Relaxed structures: amorphous SiO2/HfO2 with an oxide layer of 50% La and 50% Tc

Each slab has the added oxide between SiO2 below and HfO2 above. Learned potentials melted, quenched and relaxed it. DFT then relaxed only its middle, for up to 12 steps.

A slab (Hf24La4O116Si24Tc4), relaxed in r2SCAN:
172
Lattice="10.5 0 0 0 10.5 0 0 0 31" pbc="T T F"
O 9.397 2.346 5.211
O 0.727 4.237 5.244
O 8.346 4.826 5.218
Si 9.644 3.925 5.613
O 1.41 1.772 5.681
O 10.32 10.194 5.702
O 6.551 6.678 5.824
O 3.377 3.662 5.888
Si 10.37 1.303 5.997
Si 1.814 3.294 6.091
O 2.364 9.515 6.206
Si 7.235 5.285 6.334
O 4.699 8.564 6.43
O 6.019 4.172 6.479
O 4.219 6.012 6.749
Si 0.819 9.331 6.656
Si 5.361 7.169 6.816
Si 4.443 4.417 6.872
O 0.429 7.787 6.985
O 9.6 4.135 7.199
Si 3.451 9.07 7.334
O 9.992 1.498 7.578
O 1.483 3.366 7.689
O 7.773 5.666 7.844
O 2.749 7.837 8.171
O 0.869 9.965 8.156
Si 0.24 4.218 8.318
Si 1.226 7.245 8.333
O 5.928 7.349 8.344
O 4.053 10.207 8.337
O 4.112 3.984 8.397
O 0.948 5.666 8.43
Si 10.428 0.563 8.832
Si 7.221 6.602 9.015
O 8.848 0.334 9.306
O 8.455 7.42 9.62
O 0.447 7.929 9.651
O 10.395 3.655 9.82
Si 3.779 4.477 9.854
O 3.745 6.098 9.865
Si 4.514 10.075 9.954
O 0.823 0.827 10.128
O 6.171 10.234 10.071
O 2.368 3.916 10.21
O 6.697 5.703 10.21
Si 7.769 0.068 10.505
Si 9.589 8.047 10.611
O 3.474 0.63 10.708
O 4.235 8.593 10.657
O 4.868 3.97 10.937
Si 1.033 3.684 11.04
Si 3.885 7.089 11.118
O 8.668 9.328 11.201
Si 1.94 0.897 11.312
O 7.501 1.42 11.395
Si 5.986 5.025 11.45
O 1.442 2.358 11.886
O 0.739 4.954 11.968
O 2.504 7 11.997
O 10.2 7.348 11.954
O 5.051 6.31 12.091
O 7.125 4.128 12.158
Si 0.96 6.467 12.509
O 1.718 10.318 12.488
Si 7.438 2.557 12.582
O 8.748 2.35 13.434
O 6.101 2.354 13.563
O 3.507 3.194 13.593
O 4.676 0.111 13.745
O 1.192 6.469 14.088
Si 1.68 10.061 14.115
O 9.082 5.415 14.178
La 3.599 6.638 14.472
Tc 4.838 3.172 14.614
O 2.564 8.781 14.587
O 0.144 9.671 14.598
O 0.504 3.397 14.719
O 5.503 8.151 14.665
O 5.464 4.774 14.766
O 2.017 0.894 14.953
Tc 5.409 9.845 15.054
La 9.361 1.073 15.185
O 7.032 10.447 15.217
Tc 9.837 4.467 15.351
O 4.901 2.057 15.927
O 8.651 3.423 16.045
O 3.305 3.933 16.041
O 8.548 7.653 16.079
La 0.772 7.912 16.166
O 4.489 10.08 16.476
O 0.091 5.501 16.558
O 2.807 6.731 16.626
La 2.555 1.624 16.972
O 0.167 1.659 17.144
O 6.092 7.439 17.295
Tc 7.735 7.197 17.511
Hf 3.138 5.047 17.595
O 8.161 5.521 17.782
O 1.416 9.41 17.926
O 8.556 0.362 18.036
O 4.926 4.675 18.319
Si 9.62 1.539 18.357
O 1.797 3.892 18.537
O 8.426 8.275 18.691
O 8.958 2.965 18.759
O 2.872 1.052 19.509
O 10.379 0.872 19.721
Hf 8.518 4.656 19.733
Hf 1.845 9.825 19.73
O 6.641 1.072 19.785
O 10.196 5.991 19.807
O 6.852 6.195 19.847
Hf 7.911 10.09 19.898
O 3.08 5.773 19.968
Hf 5.217 4.931 20.191
O 3.473 8.772 20.241
Hf 1.243 4.643 20.283
O 6.368 8.978 20.391
O 6.963 3.837 20.702
O 9.899 3.755 20.976
O 1.151 8.382 21.039
O 4.599 3.198 21.06
Hf 3.231 1.74 21.344
Hf 3.025 7.283 21.349
O 8.697 8.617 21.311
Hf 6.445 2.016 21.4
O 1.696 3.079 21.409
Hf 6.885 7.438 21.417
Hf 10.362 1.897 21.48
Hf 10.099 7.215 21.462
O 8.42 0.982 21.758
O 4.965 6.374 21.787
O 1.473 0.595 21.888
O 1.381 5.982 21.946
O 8.442 6.021 21.93
O 4.908 0.764 21.982
O 3.188 1.955 23.556
O 6.688 1.957 23.556
O 10.182 1.959 23.558
O 3.187 7.207 23.568
O 6.689 7.209 23.569
O 10.181 7.211 23.57
O 3.19 4.682 23.759
O 6.692 4.682 23.761
O 10.19 4.684 23.763
O 3.189 9.928 23.753
O 6.691 9.929 23.756
O 10.189 9.931 23.756
Hf 1.439 0.545 24.039
Hf 4.941 0.544 24.039
Hf 8.439 0.547 24.042
Hf 1.44 5.797 24.053
Hf 4.942 5.796 24.053
Hf 8.44 5.8 24.056
Hf 3.19 3.206 25.142
Hf 6.691 3.206 25.144
Hf 10.19 3.208 25.145
Hf 3.19 8.462 25.148
Hf 6.69 8.462 25.151
Hf 10.189 8.464 25.152
O 1.439 1.914 25.51
O 4.94 1.913 25.511
O 8.438 1.914 25.516
O 1.437 7.168 25.523
O 4.939 7.167 25.525
O 8.437 7.168 25.531
O 1.443 4.354 25.576
O 4.94 4.353 25.575
O 8.441 4.355 25.577
O 1.441 9.609 25.57
O 4.939 9.609 25.571
O 8.44 9.611 25.573

A slab (Hf24La4O116Si24Tc4), relaxed in r2SCAN:
172
Lattice="10.5 0 0 0 10.5 0 0 0 31" pbc="T T F"
O 9.19 0.723 5.283
O 6.332 1.3 5.263
O 3.861 0.31 5.426
O 1.359 10.039 5.509
O 3.289 8.157 5.69
O 3.444 5.372 5.842
Si 7.74 1.018 6.037
Si 4.929 1.329 6.116
Si 2.856 9.693 6.072
Si 10.483 0.13 6.154
O 4.402 2.863 6.197
Si 3.821 6.833 6.469
O 5.456 6.79 6.486
O 1.947 3.514 6.842
Si 3.469 4.04 6.792
O 7.414 4.981 6.756
O 7.447 10.14 6.819
O 8.003 7.577 6.852
O 0.426 1.409 7.025
O 7.867 2.301 7.024
O 9.841 3.925 6.99
O 9.927 9.384 7.028
Si 6.879 6.454 7.18
Si 0.567 2.962 7.416
Si 8.284 3.799 7.451
Si 8.409 9.022 7.457
O 5.157 0.792 7.65
O 3.045 9.826 7.702
O 3.082 6.84 7.947
O 3.98 4.497 8.297
O 5.314 8.679 8.47
Si 4.472 10.071 8.476
O 6.716 6.516 8.8
O 0.556 2.949 9.034
O 8.104 3.951 9.043
O 8.279 9.181 9.049
Si 3.56 5.863 9.121
Si 5.839 7.645 9.606
O 7.47 1.04 9.942
O 2.276 5.52 10.023
O 4.271 10.421 10.033
O 2.623 1.903 10.144
Si 7.493 2.735 10.1
O 4.602 6.683 10.092
O 5.927 3.163 10.28
Si 1.131 2.47 10.446
Si 7.642 9.908 10.355
O 6.482 8.715 10.672
Si 3.498 0.882 11.056
O 0.33 1.315 11.264
O 8.273 3.042 11.479
O 1.274 3.681 11.541
Si 2.401 4.835 11.465
Si 5.121 3.217 11.688
O 3.883 4.244 11.651
O 8.477 9.881 11.723
O 4.518 1.734 11.97
O 2.513 0.07 12.051
Si 0.998 0.502 12.521
O 2.204 6.005 12.561
O 8.053 5.365 12.771
O 0.283 9.574 12.81
O 6.121 3.662 12.863
Si 7.757 3.77 12.851
Si 9.178 9.299 13.069
O 9.013 7.699 13.188
O 6.517 1.257 13.748
O 0.006 5.375 13.673
Si 9.071 6.175 13.731
O 1.063 1.275 13.933
O 8.51 3.135 14.109
Tc 1.801 6.317 14.329
O 8.733 10.116 14.376
O 3.202 7.278 14.56
O 4.296 0.043 14.716
O 0.668 7.506 14.775
La 0.028 3.196 14.956
Tc 5.631 1.03 15.139
O 8.625 6.069 15.275
La 2.06 9.605 15.321
O 1.95 4.963 15.371
O 5.21 2.529 15.907
O 6.702 0.2 16.222
Hf 8.862 0.089 16.338
O 7.222 8.031 16.541
O 10.466 9.503 16.464
O 2.558 0.463 16.916
O 9.666 1.8 16.894
Si 8.684 5.701 16.857
O 9.675 4.385 17.032
O 1.896 7.815 17.112
O 7.133 5.407 17.302
O 4.81 6.902 17.287
O 9.426 6.882 17.673
Tc 6.356 7.518 17.885
Hf 0.221 8.313 18.099
La 5.545 3.743 18.228
O 8.398 9.85 18.174
O 3.186 4.84 18.37
Hf 3 6.873 18.526
O 6.593 1.322 18.635
Hf 9.902 3.139 18.627
O 5.934 9.031 18.612
Hf 2.537 0.349 18.835
O 3.416 8.973 19
O 3.791 2.014 19.203
O 1.113 2.005 19.328
O 8.092 3.52 19.322
O 7.287 6.942 19.281
O 0.742 9.889 19.284
O 1.202 7.106 19.529
Tc 7.397 0.06 19.59
O 0.539 4.462 19.675
Hf 2.443 3.665 19.93
O 4.534 6.89 19.902
O 8.681 1.074 20.174
O 4.601 3.947 20.445
O 7.86 9.109 20.533
O 5.79 0.092 20.705
Hf 4.323 8.91 20.842
O 3.178 0.138 20.968
Hf 4.529 1.801 21.198
O 9.204 5.444 21.223
Hf 0.631 6.168 21.217
La 0.39 0.609 21.309
Hf 7.998 3.738 21.315
O 2.513 5.285 21.265
Hf 7.878 7.073 21.299
O 6.625 5.337 21.438
Hf 4.604 5.756 21.503
O 2.72 2.612 21.746
O 9.825 7.809 21.75
O 6.337 2.618 21.809
O 9.689 2.724 21.804
O 5.988 7.846 21.817
O 2.946 7.919 21.835
O 0.981 1.349 23.425
O 4.477 1.35 23.427
O 7.98 1.349 23.426
O 0.981 6.6 23.429
O 4.478 6.599 23.43
O 7.977 6.601 23.43
O 0.978 3.871 23.618
O 4.479 3.872 23.623
O 7.979 3.872 23.621
O 0.978 9.121 23.62
O 4.481 9.124 23.619
O 7.978 9.121 23.624
Hf 2.728 2.753 23.911
Hf 6.228 2.754 23.911
Hf 9.729 2.753 23.91
Hf 2.729 8.004 23.913
Hf 6.227 8.002 23.916
Hf 9.729 8.003 23.915
Hf 0.979 0.088 25.007
Hf 4.48 0.088 25.008
Hf 7.979 0.087 25.009
Hf 0.979 5.337 25.008
Hf 4.478 5.337 25.012
Hf 7.979 5.337 25.009
O 2.727 1.377 25.383
O 6.229 1.371 25.378
O 9.728 1.373 25.379
O 2.726 4.186 25.437
O 6.23 4.182 25.44
O 9.729 4.184 25.438
O 2.728 6.628 25.386
O 6.226 6.623 25.386
O 9.729 6.624 25.384
O 2.73 9.438 25.436
O 6.228 9.431 25.445
O 9.729 9.434 25.441

A slab (Hf24La4O116Si24Tc4), relaxed in r2SCAN:
172
Lattice="10.5 0 0 0 10.5 0 0 0 31" pbc="T T F"
O 3.067 4.83 5.276
O 4.667 7.1 5.344
O 5.625 4.54 5.395
O 2.52 8.545 5.471
O 5.421 1.825 5.656
O 1.335 2.779 5.685
O 0.708 10.421 5.728
Si 4.436 5.567 5.79
O 0.04 7.7 5.805
O 4.965 9.688 5.788
O 9.241 5.176 5.916
Si 4.02 8.399 6.08
O 3.071 0.876 6.177
O 7.597 3.036 6.155
Si 1.106 8.886 6.188
Si 1.522 1.25 6.291
Si 5.995 3.208 6.26
Si 2.011 4.146 6.317
Si 4.64 0.647 6.422
Si 10.241 6.297 6.583
O 1.077 5.396 6.771
Si 8.636 4.002 6.885
O 4.352 5.691 7.41
O 9.753 3.099 7.626
O 2.792 3.655 7.671
O 3.855 8.33 7.71
O 1.115 1.322 7.836
O 5.402 3.393 7.785
O 1.316 8.785 7.815
O 5.012 0.699 8.006
O 7.817 4.798 8.041
O 9.558 6.74 8.003
Si 4.153 4.334 8.269
Si 10.461 2.067 8.644
Si 2.661 8.774 8.732
Si 8.626 5.834 8.971
O 3.125 10.157 9.357
O 9.484 1.023 9.463
Si 4.565 0.624 9.63
O 3.974 4.601 9.817
O 7.586 6.753 9.792
O 0.639 2.936 9.86
O 2.592 7.655 9.927
O 5.82 1.796 10.003
O 9.414 4.951 10.05
O 5.447 9.899 10.408
O 3.578 1.516 10.698
Si 9.498 0.417 11.026
La 7.162 2.776 11.081
O 9.995 9.356 11.12
Si 4.279 4.994 11.34
O 5.72 5.718 11.345
Si 7.052 6.601 11.313
Si 0.658 2.808 11.475
Si 2.92 7.603 11.497
O 8.062 0.711 11.645
Si 9.63 5.358 11.616
O 10.471 6.725 11.637
O 0.117 1.321 11.832
Si 5.611 9.158 11.78
O 3.159 6.035 11.885
O 6.81 8.079 11.857
Si 3.51 2.29 12.095
O 2.082 3.084 12.127
O 4.552 3.609 12.137
O 4.188 8.417 12.123
O 10.185 3.957 12.176
O 8.122 5.69 12.153
Si 0.102 8.27 12.156
O 1.735 8.412 12.284
O 5.807 10.048 13.155
O 3.718 1.37 13.372
O 6.851 2.35 13.545
O 9.977 8.432 13.617
Tc 6.784 0.75 14.164
La 2.969 9.929 14.311
O 8.312 0.212 14.544
O 9.786 5.949 14.475
O 6.865 7.072 14.654
O 4.228 6.872 15.002
O 1.546 8.018 15.021
Tc 10.327 7.358 15.218
O 0.881 0.385 15.396
O 5.931 0.803 15.604
Tc 5.74 6.588 15.795
O 9.112 8.117 16.079
O 6.25 4.943 16.247
O 3.546 9.185 16.28
O 9.136 4.004 16.429
O 0.721 6.481 16.671
Hf 2.642 7.573 16.846
Tc 0.525 0.303 17.093
O 5.941 7.616 17.155
O 3.871 5.847 17.251
O 9.359 0.746 17.407
O 0.9 9.173 17.543
Hf 7.63 4.237 17.649
O 1.874 4.151 17.667
Hf 10.484 4.749 17.688
O 1.567 1.37 17.84
O 8.76 5.993 18.039
Si 3.36 4.537 18.115
O 6.97 2.441 18.241
O 4.353 3.278 18.181
O 2.736 7.646 18.827
O 9.431 3.362 18.879
Hf 5.214 1.826 19.307
Hf 8.543 1.538 19.391
O 3.841 0.48 19.58
O 6.975 5.147 19.574
O 0.216 5.536 19.649
La 5.212 6.949 19.587
O 3.348 5.229 19.652
O 6.83 0.425 19.753
O 10.258 0.648 19.912
Hf 8.77 6.578 19.971
Hf 1.581 6.942 20.302
O 7.378 7.972 20.286
O 10.221 7.963 20.396
O 5.227 3.073 20.872
O 2.193 2.954 21.013
O 4.924 8.609 21.011
O 8.191 2.683 21.06
La 0.092 3.552 21.197
O 1.968 8.612 21.279
Hf 6.779 9.657 21.337
Hf 0.113 9.808 21.327
Hf 3.473 10.052 21.294
Hf 3.522 4.225 21.438
Hf 6.923 4.214 21.399
O 8.617 5.489 21.707
O 5.276 5.537 21.812
O 1.92 5.644 21.837
O 5.246 0.439 21.935
O 1.685 0.475 21.921
O 8.673 10.379 21.85
O 3.475 4.385 23.506
O 6.975 4.386 23.505
O 10.478 4.387 23.505
O 3.475 9.636 23.504
O 6.977 9.636 23.502
O 10.477 9.637 23.503
O 3.477 1.663 23.699
O 6.976 1.663 23.697
O 10.478 1.664 23.698
O 3.477 6.912 23.701
O 6.978 6.913 23.697
O 10.478 6.914 23.698
Hf 1.726 0.55 23.988
Hf 5.226 0.55 23.987
Hf 8.727 0.551 23.986
Hf 1.726 5.799 23.99
Hf 5.227 5.799 23.989
Hf 8.727 5.8 23.989
Hf 3.477 3.135 25.089
Hf 6.977 3.135 25.088
Hf 10.478 3.135 25.087
Hf 3.478 8.385 25.089
Hf 6.978 8.386 25.085
Hf 10.477 8.387 25.088
O 1.728 1.988 25.512
O 5.227 1.99 25.512
O 8.726 1.988 25.511
O 1.724 4.43 25.465
O 5.226 4.431 25.464
O 8.727 4.429 25.461
O 1.727 7.239 25.514
O 5.229 7.241 25.512
O 8.727 7.239 25.513
O 1.725 9.681 25.462
O 5.228 9.681 25.461
O 8.725 9.68 25.459

A slab (Hf24La4O116Si24Tc4), relaxed in r2SCAN:
172
Lattice="10.5 0 0 0 10.5 0 0 0 31" pbc="T T F"
O 4.816 9.271 5.338
O 5.303 1.534 5.465
O 7.318 10.379 5.55
O 2.946 6.941 5.562
O 1.127 8.597 5.653
O 5.71 4.229 5.766
Si 5.718 0.02 5.912
O 1.994 0.681 5.982
O 5.503 6.865 6.046
O 0.053 6.23 6.129
Si 4.252 7.87 6.054
Si 1.434 7.113 6.247
Si 5.011 2.874 6.347
O 3.381 3.003 6.313
O 7.854 5.862 6.264
O 9.991 10.393 6.256
O 0.699 2.908 6.422
O 8.59 2.023 6.539
Si 1.025 9.971 6.481
Si 8.499 0.38 6.562
Si 6.28 5.552 6.553
Si 2.096 2.129 6.738
Si 9.253 5.872 7.097
Si 9.8 2.844 7.269
O 5.594 0.103 7.535
O 3.852 8.416 7.521
O 9.397 4.352 7.635
O 5.571 2.79 7.891
O 1.685 7.072 7.867
O 1.512 9.627 8.011
O 8.112 10.235 8.005
O 6.005 5.307 8.154
O 2.183 1.842 8.342
O 9.069 6.907 8.36
Si 2.499 8.381 8.403
O 10.091 1.973 8.606
Si 6.66 10.375 8.717
Si 5.738 3.947 9.03
O 6.113 9.053 9.435
Si 0.991 1.73 9.461
O 6.825 0.998 9.852
O 4.397 3.913 9.922
Si 8.941 7.339 9.946
O 6.998 3.745 10.008
O 2.88 8.291 9.956
O 9.563 8.832 10.046
O 0.87 0.284 10.175
O 1.283 2.723 10.695
O 7.465 7.378 10.684
O 9.739 6.362 10.931
Si 6.394 8.569 10.943
Si 10.198 10.008 10.947
O 3.68 6.015 11.127
O 9.08 0.621 11.329
Si 7.47 0.774 11.328
Si 3.53 7.59 11.259
Si 4.242 4.539 11.406
Si 7.059 3.667 11.635
O 5.003 8.13 11.615
O 6.922 9.824 11.845
O 7.028 2.107 12.118
O 8.438 4.344 12.061
O 0.666 4.744 12.116
Si 1.52 3.371 12.169
O 5.698 4.436 12.153
Si 9.688 5.371 12.209
O 3.136 3.787 12.293
O 0.341 9.344 12.295
O 2.482 7.893 12.466
O 2.282 0.504 12.788
Tc 1.925 9.452 13.336
O 1.271 2.705 13.579
O 9.498 6.035 13.691
O 3.609 9.339 14.128
O 3.822 1.344 14.596
O 7.474 3.098 14.562
O 1.41 6.208 14.852
O 1.126 9.439 14.864
O 6.034 10.168 15.043
Si 10.336 5.841 15.084
La 2.478 3.908 15.176
Tc 4.428 10.488 15.438
O 4.957 3.57 15.718
O 10.41 4.332 15.709
Tc 6.675 3.709 15.906
O 7.075 5.398 16.082
O 9.816 6.871 16.258
O 3.584 9.154 16.579
La 1.677 7.618 16.729
O 9.93 0.989 16.941
O 4.607 0.885 17.02
O 2.962 5.66 17.016
O 2.24 2.728 17.231
O 7.241 2.884 17.282
O 8.327 9.447 17.633
La 7.921 6.909 17.743
La 10.424 3.332 17.771
O 5.327 7.259 18.074
O 0.486 9.445 18.229
Tc 9.573 10.424 18.27
Hf 3.635 2.021 18.468
Hf 4.442 9.039 18.517
O 9.043 4.986 18.716
Hf 3.948 5.798 18.674
O 4.512 3.84 18.792
O 6.07 9.984 18.963
O 3.066 0.057 19.104
O 9.368 1.74 19.118
O 2.825 7.586 19.069
O 9.113 7.288 19.762
O 5.367 1.818 19.89
O 2.25 2.248 20.044
O 5.765 5.647 20.047
O 2.298 5.278 20.092
O 9.289 10.141 20.136
Hf 5.688 3.645 20.604
O 4.61 8.797 20.63
Hf 9.131 5.258 20.677
Hf 5.842 0.06 20.846
Hf 2.172 0.247 20.91
O 7.803 3.662 20.935
O 10.472 3.726 20.973
Hf 2.134 7.207 21.022
O 1.172 8.983 21.03
Hf 9.163 2.006 21.112
Hf 5.802 7.282 21.257
Hf 9.144 8.448 21.284
O 7.187 8.883 21.303
Hf 2.134 3.706 21.361
O 0.322 6.403 21.649
O 3.94 0.578 21.742
O 7.469 1.046 21.688
O 0.473 1.125 21.707
O 4.06 3.784 21.664
O 7.684 6.38 21.733
O 3.921 6.579 21.764
O 2.216 2.401 23.312
O 5.712 2.397 23.313
O 9.216 2.397 23.318
O 5.714 7.647 23.322
O 9.213 7.647 23.322
O 2.218 7.651 23.319
O 2.211 5.124 23.514
O 5.712 5.123 23.513
O 9.217 5.12 23.513
O 2.212 10.375 23.517
O 5.715 10.37 23.512
O 9.213 10.371 23.509
Hf 0.462 0.987 23.799
Hf 3.965 0.985 23.8
Hf 7.463 0.986 23.799
Hf 0.464 6.236 23.806
Hf 3.962 6.237 23.807
Hf 7.466 6.237 23.804
Hf 2.213 3.648 24.899
Hf 5.712 3.65 24.897
Hf 9.214 3.651 24.9
Hf 2.213 8.901 24.904
Hf 5.715 8.899 24.904
Hf 9.214 8.903 24.901
O 0.471 2.355 25.272
O 3.965 2.355 25.271
O 7.457 2.358 25.269
O 0.462 4.795 25.332
O 3.959 4.795 25.328
O 7.465 4.797 25.324
O 0.47 7.607 25.276
O 3.964 7.604 25.281
O 7.465 7.607 25.277
O 0.459 10.048 25.326
O 3.965 10.045 25.325
O 7.465 10.048 25.325

A slab (Hf24La4O116Si24Tc4), relaxed in r2SCAN:
172
Lattice="10.5 0 0 0 10.5 0 0 0 31" pbc="T T F"
O 3.835 1.949 5.269
O 5.42 7.312 5.268
O 7.179 9.641 5.429
O 4.566 9.791 5.351
O 4.214 4.76 5.516
O 2.009 0.063 5.702
O 2.869 7.014 5.807
O 0.617 8.298 5.76
Si 5.799 8.831 5.834
O 9.753 10.49 5.761
Si 3.579 0.453 5.912
O 0.619 5.64 5.895
Si 4.319 6.324 6.011
O 7.817 1.751 6.118
Si 3.627 3.347 6.115
Si 8.202 0.136 6.241
O 2.006 3.444 6.293
Si 0.658 9.84 6.257
O 9.778 3.491 6.403
Si 1.352 7.005 6.355
Si 0.667 4.243 6.725
Si 8.435 2.931 7.103
O 5.976 8.555 7.427
O 3.978 0.544 7.49
O 4.425 3.103 7.511
O 7.401 4.099 7.626
O 4.625 6.351 7.614
O 8.092 10.269 7.836
O 0.725 9.852 7.866
O 1.272 7.04 7.989
Si 4.677 1.736 8.349
O 0.771 4.534 8.324
Si 5.634 7.336 8.44
O 8.822 2.155 8.47
O 6.238 1.427 8.673
Si 7.788 0.97 8.884
O 6.863 6.361 8.89
Si 7.218 4.816 9.054
Si 1.153 5.962 9.178
Si 1.065 9.956 9.441
O 3.931 1.746 9.747
O 8.665 4.608 9.698
O 4.77 7.855 9.692
O 2.384 9.042 9.68
O 2.585 6.287 9.949
O 1.121 0.999 10.034
O 6.116 4.144 10.073
O 10.277 9.309 10.141
O 8.027 0.181 10.321
O 0.054 6.372 10.288
Si 3.243 7.771 10.263
O 0.064 3.338 10.947
Si 8.937 9.478 10.999
Si 9.118 4.026 11.128
O 8.479 7.903 11.144
Si 3.893 1.658 11.343
Si 1.018 2.063 11.287
Si 6.337 3.486 11.539
O 7.9 3.038 11.648
Si 9.666 6.798 11.604
O 2.534 2.479 11.71
O 3.899 0.164 11.916
O 5.255 2.372 11.887
O 3.387 8.038 11.853
O 9.037 5.336 12.083
O 1.502 9.786 12.297
O 9.307 9.938 12.538
O 0.313 1.52 12.641
Si 3.063 9.44 12.616
O 6.081 4.635 12.729
O 10.377 7.362 12.902
Si 0.276 10.475 13.093
O 5.961 10.197 13.882
O 7.465 6.723 14.114
O 3.304 9.345 14.181
Tc 6.851 5.158 14.29
O 0.353 10.115 14.642
O 8.074 4.118 14.734
La 9.384 8.233 14.75
Tc 6.098 9.806 15.502
O 5.727 5.188 15.555
O 5.603 8.162 15.642
O 7.784 9.949 15.748
O 2.628 4.178 16.005
O 0.575 7.822 16.191
La 2.302 9.35 16.162
O 5.031 0.436 16.369
O 3.212 6.861 16.512
O 0.866 0.894 17.128
Tc 2.568 5.393 17.15
O 8.395 6.967 17.235
O 0.942 5.629 17.715
Hf 10.135 7.376 17.94
O 9.432 9.417 17.853
La 5.89 7.093 17.992
O 6.313 9.268 18.017
O 3.682 1.892 18.4
O 3.622 9.363 18.448
Tc 0.199 0.119 18.487
O 3.61 5.04 18.489
Hf 4.925 0.343 18.551
O 1.111 9.024 18.646
O 9.443 0.98 19.279
O 1.343 0.604 19.933
O 9.63 7.218 19.899
La 7.998 9.404 19.902
O 6.369 0.535 19.981
O 6.697 4.567 19.985
O 4.309 7.19 20.031
Hf 2.815 2.236 20.147
O 9.499 4.162 20.122
O 6.956 7.308 20.088
O 1.689 3.948 20.155
O 1.825 7.19 20.335
Hf 3.039 8.873 20.392
Hf 8.347 5.648 20.547
O 3.906 0.486 20.602
Hf 3.074 5.483 20.724
O 4.141 3.52 20.841
O 9.815 9.323 21.49
Hf 0.235 3.92 21.652
Hf 5.88 3.988 21.68
Hf 5.672 7.342 21.714
Hf 0.344 7.494 21.701
Hf 5.583 0.296 21.814
Hf 0.363 0.541 21.845
O 4.447 8.95 21.848
O 9.769 2.117 21.905
O 1.881 2.043 22.126
O 4.559 5.666 22.056
O 9.751 5.783 22.067
O 1.773 9.17 22.107
O 6.923 9.232 22.128
O 6.522 2.125 22.2
O 1.779 5.567 22.242
O 7.104 5.691 22.245
O 0.591 0.411 23.861
O 5.842 0.405 23.858
O 0.595 3.902 23.866
O 5.84 3.918 23.865
O 0.598 7.405 23.868
O 5.843 7.407 23.866
O 3.119 0.41 24.053
O 8.365 0.407 24.064
O 3.119 3.912 24.065
O 8.368 3.911 24.06
O 3.122 7.409 24.061
O 8.373 7.405 24.055
Hf 2.003 2.159 24.347
Hf 7.256 2.159 24.347
Hf 2.006 9.16 24.345
Hf 7.255 9.155 24.346
Hf 2.006 5.66 24.352
Hf 7.252 5.66 24.35
Hf 4.589 0.409 25.441
Hf 9.842 0.406 25.446
Hf 9.84 3.907 25.449
Hf 9.839 7.405 25.448
Hf 4.59 3.911 25.451
Hf 4.591 7.41 25.451
O 0.633 2.154 25.82
O 5.882 2.161 25.813
O 0.632 5.655 25.822
O 5.883 5.662 25.825
O 0.633 9.162 25.815
O 5.883 9.16 25.818
O 3.442 2.158 25.872
O 8.693 2.16 25.874
O 3.442 5.663 25.882
O 8.692 5.66 25.877
O 3.442 9.163 25.872
O 8.693 9.152 25.874
